Relaxed structures from a DFT study of the recoil ejection of F from the surface of Si(100)-(2×1), with one OH and one H on each dimer, and every OH on the same side of the row, then modified (OH replaced by F: 1.7 per nm²)

They can include metastable forms, forms that only their symmetry keeps from distorting, and reference structures, such as a clean host or a free molecule. Many lattices were held, and may come from another functional. Learned potentials proposed many of the starting structures, and made any amorphous part.

A slab (2 F, 22 H, 2 O and 56 Si atoms), relaxed in r2SCAN with the first 32 atoms held:
82
Lattice="10.8715 0 0 0 10.8715 0 0 0 25.1" pbc="T T F"
H 0.806 0.806 2.006
H 6.239 0.804 2
H 1.912 1.912 2.006
H 7.35 1.914 2
H 3.524 3.524 2.006
H 8.957 3.522 2
H 4.63 4.63 2.006
H 10.068 4.632 2
H 0.804 6.239 2
H 6.242 6.242 2.006
H 7.348 7.348 2.006
H 1.914 7.35 2
H 3.522 8.957 2
H 8.959 8.959 2.006
H 4.632 10.068 2
H 10.066 10.066 2.006
Si 0 0 2.928
Si 5.436 0 2.928
Si 2.718 2.718 2.928
Si 8.154 2.718 2.928
Si 0 5.436 2.928
Si 5.436 5.436 2.928
Si 2.718 8.154 2.928
Si 8.154 8.154 2.928
Si 4.077 1.359 4.287
Si 9.513 1.359 4.287
Si 1.359 4.077 4.287
Si 6.795 4.077 4.287
Si 4.077 6.795 4.287
Si 9.513 6.795 4.287
Si 1.359 9.513 4.287
Si 6.795 9.513 4.287
Si 8.132 0.021 5.643
Si 5.458 2.693 5.641
Si 10.853 2.739 5.644
Si 8.177 5.412 5.641
Si 2.694 5.459 5.642
Si 0.015 8.136 5.643
Si 5.415 8.173 5.642
Si 2.741 10.854 5.644
Si 1.365 1.365 6.929
Si 4.076 4.074 6.914
Si 6.8 6.793 6.919
Si 9.507 9.515 6.931
Si 6.796 1.356 7.08
Si 9.515 4.075 7.078
Si 1.351 6.796 7.074
Si 4.08 9.515 7.075
Si 0.008 0.002 8.244
Si 5.446 5.417 8.226
Si 8.147 8.15 8.25
Si 2.729 2.725 8.254
Si 8.163 2.709 8.477
Si 10.863 5.442 8.479
Si 2.71 8.16 8.462
Si 5.448 10.86 8.481
Si 9.584 1.277 9.737
Si 4.019 1.416 9.727
Si 1.431 4.029 9.734
Si 6.742 4.143 9.724
Si 4.154 6.73 9.675
Si 9.433 6.866 9.734
Si 1.288 9.58 9.728
Si 6.867 9.433 9.75
Si 2.229 0.492 10.941
Si 0.531 2.202 10.916
Si 4.924 3.236 10.908
Si 3.238 4.973 10.926
Si 7.64 5.942 10.946
Si 10.369 8.653 10.95
Si 5.913 7.642 10.953
Si 8.667 10.356 10.962
H 2.582 0.141 12.345
H 8.01 5.562 12.338
H 10.75 8.276 12.34
F 0.175 2.622 12.445
F 5.278 2.866 12.448
H 8.298 10.74 12.351
O 2.951 5.544 12.466
O 5.436 8.084 12.476
H 4.771 7.526 12.901
H 2.54 4.949 13.106
